Relaxed surfaces of Ba3CoNb2O9 (P-3m1)

Miller indices refer to the conventional cell with roughly a = 5.9 Å, c = 7.2 Å. A slab's termination, or an adsorbate's site, needn't be the most stable one. Unless it was free, the lattice is the bulk crystal's, which may come from another functional.

A (0001) slab (12 Ba, 4 Co, 8 Nb and 36 O atoms), relaxed in r2SCAN:
60
Lattice="5.7727 0 0 0 9.9993 0 0 0 30.0092" pbc="T T F"
Co 2.886 5.052 8.622
Ba 2.886 1.553 9.033
O 1.411 4.062 9.026
O 4.362 4.062 9.026
O 2.886 6.782 8.994
Ba 0 6.885 9.119
O 1.486 9.15 9.242
O 4.287 9.15 9.242
O 0 1.688 9.263
Nb 0 3.279 10.13
Nb 2.886 8.416 10.172
Ba 0 0.018 11.419
O 1.465 2.537 11.431
O 4.308 2.537 11.431
O 0 5.037 11.413
O 2.886 0.012 11.465
O 1.44 7.441 11.45
O 4.332 7.441 11.45
Ba 2.886 5.012 11.661
Nb 2.886 1.684 12.713
Nb 0 6.667 12.692
O 1.485 0.875 13.746
O 4.288 0.875 13.746
O 0 8.294 13.737
O 2.886 3.289 13.784
Ba 0 3.35 13.834
O 1.391 5.843 13.795
O 4.382 5.843 13.795
Ba 2.886 8.346 13.851
Co 2.886 5.006 15.048
Co 0 9.993 14.962
Ba 2.886 1.65 16.177
O 0 1.711 16.226
Ba 0 6.654 16.16
O 1.496 9.156 16.215
O 4.277 9.156 16.215
O 1.402 4.125 16.264
O 4.371 4.125 16.264
O 2.886 6.705 16.273
Nb 0 3.316 17.297
Nb 2.886 8.332 17.318
Ba 0 9.987 18.35
O 0 4.987 18.544
O 1.422 2.463 18.579
O 4.351 2.463 18.579
Ba 2.886 4.982 18.592
O 1.446 7.558 18.559
O 4.327 7.558 18.559
O 2.886 9.962 18.596
Nb 0 6.583 19.837
Nb 2.886 1.721 19.88
O 2.886 3.312 20.748
O 1.4 5.849 20.767
O 4.372 5.849 20.767
Ba 2.886 8.115 20.891
O 1.476 0.937 20.984
O 4.297 0.937 20.984
Ba 0 3.448 20.978
O 0 8.217 21.015
Co 0 9.947 21.387

A (0001) slab (12 Ba, 4 Co, 8 Nb and 36 O atoms), relaxed in r2SCAN with the first 20 atoms held:
60
Lattice="5.7727 0 0 0 9.9993 0 0 0 28.8424" pbc="T T F"
Nb 2.886 1.667 12.716
Nb 0 6.666 12.716
O 1.487 0.858 13.765
O 4.286 0.858 13.765
Ba 0 3.333 13.838
O 2.886 3.283 13.765
O 1.4 5.858 13.765
O 4.373 5.858 13.765
O 0 8.282 13.765
Ba 2.886 8.333 13.838
Co 0 0 15.005
Co 2.886 5 15.005
O 0 1.717 16.244
Ba 2.886 1.667 16.171
O 1.4 4.142 16.244
O 4.373 4.142 16.244
Ba 0 6.667 16.171
O 2.886 6.717 16.244
O 1.487 9.141 16.244
O 4.286 9.141 16.244
Co 0 0.016 8.446
Co 2.886 5.016 8.446
O 0 1.744 9.068
Ba 2.886 1.672 9.144
O 1.396 4.133 9.091
O 4.377 4.133 9.091
Ba 0 6.671 9.144
O 2.886 6.744 9.068
O 1.491 9.133 9.091
O 4.282 9.133 9.091
Nb 0 3.339 10.153
Nb 2.886 8.339 10.153
O 2.886 0.015 11.382
O 1.455 2.487 11.38
O 4.318 2.487 11.38
O 0 5.015 11.382
O 1.432 7.487 11.38
O 4.341 7.487 11.38
Ba 0 0.001 11.588
Ba 2.886 5 11.588
Nb 0 3.322 17.477
Nb 2.886 8.322 17.477
O 1.422 2.51 18.522
O 4.351 2.51 18.522
O 0 4.965 18.526
O 1.465 7.509 18.522
O 4.308 7.509 18.522
O 2.886 9.965 18.526
Ba 2.886 4.995 18.738
Ba 0 9.994 18.738
Nb 2.886 1.661 20.012
Nb 0 6.66 20.012
O 1.47 0.846 20.841
O 4.302 0.846 20.841
O 2.886 3.295 20.84
O 1.416 5.846 20.841
O 4.357 5.846 20.841
O 0 8.295 20.84
Ba 0 3.329 21.107
Ba 2.886 8.329 21.107

A (01-12) slab (24 Ba, 8 Co, 16 Nb and 72 O atoms), relaxed in r2SCAN:
120
Lattice="11.546 0 0 0.0009 12.2661 0 0 0 27.3828" pbc="T T F"
O 2.836 1.81 7.5
O 8.609 1.81 7.5
O 2.839 6.592 8.495
O 8.612 6.592 8.495
Ba 5.725 6.765 8.499
Ba 11.498 6.765 8.499
Nb 2.839 0.375 8.596
Nb 8.612 0.375 8.596
O 1.317 11.597 8.844
O 4.365 11.596 8.837
O 7.09 11.597 8.844
O 10.138 11.596 8.837
Ba 2.839 3.943 9.295
Ba 8.612 3.943 9.295
O 5.725 4.278 9.356
O 11.498 4.278 9.356
Co 5.724 10.208 9.468
Co 11.497 10.208 9.468
O 1.384 8.74 9.793
O 4.293 8.74 9.793
O 7.157 8.74 9.793
O 10.066 8.74 9.793
Nb 2.839 7.504 10.125
Nb 8.612 7.504 10.125
O 2.841 1.306 10.24
O 8.614 1.306 10.24
Ba 5.726 1.282 10.426
Ba 11.499 1.282 10.426
O 1.401 6.15 10.826
O 4.277 6.15 10.826
O 7.174 6.15 10.826
O 10.049 6.15 10.826
Nb 5.725 4.674 11.27
Nb 11.498 4.674 11.27
Ba 2.838 10.778 11.316
Ba 8.611 10.778 11.316
O 5.725 10.888 11.385
O 11.498 10.888 11.385
O 1.361 3.402 11.661
O 4.317 3.403 11.661
O 7.134 3.402 11.661
O 10.09 3.403 11.661
O 2.839 8.206 12.238
O 8.612 8.206 12.238
Co 2.839 2.032 12.3
Co 8.612 2.032 12.3
Ba 5.725 8.093 12.253
Ba 11.498 8.093 12.253
O 1.347 0.607 12.756
O 4.329 0.607 12.755
O 7.12 0.607 12.756
O 10.102 0.607 12.755
O 5.725 5.382 13.138
O 11.498 5.382 13.138
Ba 2.839 5.395 13.18
Ba 8.612 5.395 13.18
Nb 5.725 11.607 13.196
Nb 11.498 11.607 13.196
O 1.395 10.189 13.691
O 4.282 10.189 13.691
O 7.168 10.189 13.691
O 10.055 10.189 13.691
O 2.838 2.73 14.244
Ba 5.725 2.716 14.201
O 8.611 2.73 14.244
Ba 11.498 2.716 14.201
Nb 2.839 8.77 14.185
Nb 8.612 8.77 14.185
O 1.443 7.505 14.626
O 4.235 7.505 14.626
O 7.216 7.505 14.626
O 10.008 7.505 14.626
Ba 2.838 0.018 15.128
Ba 8.611 0.018 15.128
Co 5.725 6.079 15.081
Co 11.498 6.079 15.081
O 5.725 12.171 15.143
O 11.498 12.172 15.143
O 1.43 4.709 15.72
O 4.246 4.709 15.721
O 7.203 4.709 15.72
O 10.019 4.709 15.721
O 2.839 9.489 15.997
O 8.612 9.489 15.997
Nb 2.838 3.437 16.111
Nb 8.611 3.437 16.111
Ba 5.725 9.599 16.065
Ba 11.498 9.599 16.065
O 1.389 1.961 16.556
O 4.286 1.961 16.556
O 7.162 1.961 16.556
O 10.059 1.961 16.556
Ba 2.838 6.829 16.956
Ba 8.611 6.829 16.956
O 5.726 6.806 17.142
O 11.499 6.806 17.142
Nb 5.725 0.607 17.256
Nb 11.498 0.607 17.256
O 1.407 11.637 17.588
O 4.271 11.638 17.588
O 7.18 11.637 17.588
O 10.044 11.638 17.588
Co 2.839 10.169 17.913
Co 8.612 10.169 17.913
O 2.838 3.834 18.025
O 8.611 3.834 18.025
Ba 5.725 4.168 18.086
Ba 11.498 4.168 18.086
O 1.476 8.78 18.542
O 4.201 8.781 18.541
O 7.249 8.78 18.542
O 9.974 8.781 18.541
Nb 5.725 7.737 18.785
Nb 11.498 7.737 18.785
Ba 2.838 1.347 18.882
Ba 8.611 1.347 18.882
O 5.724 1.519 18.886
O 11.497 1.519 18.886
O 5.723 6.301 19.881
O 11.496 6.301 19.881

A (11-21) slab (12 Ba, 4 Co, 8 Nb and 36 O atoms), relaxed in r2SCAN with the first 22 atoms held:
60
Lattice="9.1541 0 0 -3.6934 8.3765 0 0 0 27.3489" pbc="T T F"
O 6.373 3.863 11.871
Ba -0.022 7.972 11.898
O 1.82 1.797 12.337
Co 6.397 1.797 12.337
O 4.551 5.986 12.337
Ba -0.031 3.999 12.777
O 2.728 8.109 12.804
O 4.498 2.011 13.248
O -1.898 6.181 13.168
Nb 2.66 6.224 13.199
Ba 0 0 13.674
O 2.73 4.188 13.674
Nb 2.801 2.153 14.15
O 0.963 6.365 14.101
O 7.359 2.195 14.181
O 2.733 0.268 14.545
Ba 5.492 4.377 14.572
O 0.91 2.391 15.011
Co -0.937 6.579 15.011
O 3.64 6.579 15.011
Ba 5.482 0.404 15.451
O -0.913 4.514 15.478
O 6.348 0.625 8.071
O 4.53 2.667 8.394
Ba -1.973 7.252 8.521
O 0.103 0.896 8.877
Nb 4.749 0.917 8.882
O 0.645 7.235 9.035
Ba 7.233 3.082 9.243
O 2.726 1.039 9.732
O 5.472 5.538 9.725
Co 0.748 5.471 9.877
O 0.949 3.448 10.031
Ba 3.726 7.624 10.096
Nb 0.906 1.532 10.426
O -1.069 5.533 10.464
O 5.463 1.255 10.594
Ba 3.681 3.597 10.828
O -2.769 7.788 11.041
O 8.309 1.653 11.336
O 1.907 5.792 11.441
Nb 6.364 5.757 11.459
O 3.55 2.602 15.9
O -2.843 6.703 15.917
Nb -0.951 2.616 15.97
Ba 1.822 4.794 16.289
O 8.279 0.537 16.353
O 6.479 2.814 16.842
Nb 4.704 6.925 16.952
O -0.032 7.068 16.952
Ba 1.652 0.925 17.348
O 4.543 4.96 17.296
Co 4.678 2.985 17.455
O 0.113 3.056 17.515
O 2.69 7.165 17.756
Ba -1.701 5.215 18.152
O 4.353 1.187 18.315
O 5.697 7.303 18.43
Nb 0.99 7.691 18.401
O 0.224 6.72 19.681

A (10-12) slab (24 Ba, 8 Co, 16 Nb and 72 O atoms), relaxed in r2SCAN:
120
Lattice="11.546 0 0 -0.0001 12.2657 0 0 0 27.3831" pbc="T T F"
O 1.461 2.094 8.007
O 10.094 2.153 8.034
O 4.523 10.147 8.028
O 9.853 10.12 7.977
O 4.364 2.082 8.064
O 7.218 2.051 8.097
Ba 11.512 0.044 8.562
O 1.303 10.171 8.704
Ba 5.803 0.079 9.08
Nb 2.897 2.034 9.112
Nb 8.675 2.191 9.152
Nb 3.115 10.102 9.174
Ba 0.062 3.938 9.278
Ba 5.735 3.945 9.259
Ba 11.51 8.19 9.259
O 2.949 0.011 9.424
O 2.894 4.13 9.395
O 8.657 4.171 9.384
O 2.943 8.09 9.351
O 8.595 8.115 9.384
O 8.7 12.223 9.442
Ba 5.846 8.183 9.458
Nb 8.85 10.228 9.481
Co 2.91 6.082 9.668
Co 8.643 6.154 9.676
O 7.07 10.193 10.43
O 1.391 2.101 10.821
O 1.348 6.126 10.792
O 4.444 6.111 10.824
O 7.136 6.078 10.847
O 10.183 6.154 10.823
O 10.113 10.117 10.838
O 4.343 2.114 10.854
O 7.182 2.118 10.85
O 10.095 2.108 10.869
O 3.973 10.145 10.882
Ba 2.914 0.005 12.216
O 5.759 0.028 12.151
Ba 8.641 0.005 12.236
Nb 0.016 1.877 12.197
Nb 5.755 1.936 12.221
Ba 2.87 3.973 12.239
Ba 8.678 4.009 12.242
Nb -0.001 6.148 12.178
Nb 5.783 6.106 12.222
O 0.074 8.137 12.204
O 5.798 8.081 12.245
Co 5.742 10.208 12.228
O 0.019 12.245 12.163
O 5.757 4.104 12.291
O 11.535 4.142 12.255
Ba 2.92 8.181 12.285
Ba 8.64 8.239 12.336
Co 11.481 10.183 12.432
O 1.399 2.016 13.592
O 7.15 2.012 13.622
O 4.389 2.004 13.682
O 10.175 1.983 13.687
O 1.447 6.105 13.678
O 4.33 6.114 13.677
O 7.22 6.069 13.707
O 10.109 6.16 13.676
O 1.518 10.225 13.653
O 4.307 10.224 13.746
O 7.288 10.244 13.722
O 10.029 10.2 13.782
Co 8.612 2.044 14.948
Ba 0.034 4.038 15.04
Co 2.842 2.019 15.129
Ba 5.753 3.993 15.079
O 2.897 4.137 15.141
Nb 2.884 6.108 15.147
O 2.884 8.119 15.062
O 8.642 8.086 15.13
Ba 5.789 8.241 15.108
Nb 2.903 10.29 15.126
Ba 5.754 12.215 15.116
O 8.751 4.094 15.15
Nb 8.673 6.089 15.193
Ba 11.54 8.233 15.152
Nb 8.65 10.353 15.197
Ba 0.036 12.226 15.168
O 2.875 12.199 15.207
O 8.685 12.25 15.22
O 1.085 2.081 16.475
O 7.243 2.116 16.548
O 1.549 6.125 16.54
O 4.244 6.146 16.524
O 1.464 10.109 16.487
O 4.295 10.117 16.519
O 7.214 10.121 16.531
O 10.064 10.113 16.548
O 7.31 6.065 16.551
O 10.019 6.1 16.575
O 4.194 2.032 16.966
Co 0.026 6.14 17.709
Co 5.76 6.079 17.689
Nb 5.973 1.986 17.898
Ba 2.973 4.046 17.921
O 0.068 12.213 17.939
O 5.833 12.264 17.938
O 0.066 4.138 18.021
O 5.717 4.118 17.991
O 0.01 8.089 17.976
O 5.771 8.059 17.987
Ba 8.621 4.036 18.11
Ba 2.851 8.284 18.096
Ba 8.731 8.285 18.103
Nb 0.233 2.137 18.189
Nb 5.796 10.033 18.234
Nb 0.012 10.198 18.243
Ba 2.92 12.146 18.276
O 9.97 2.053 18.664
Ba 8.628 12.187 18.876
O 1.64 2.077 19.335
O 1.484 10.142 19.284
O 4.332 10.179 19.276
O 6.966 2.112 19.41
O 7.209 10.064 19.36
O 10.13 10.132 19.361
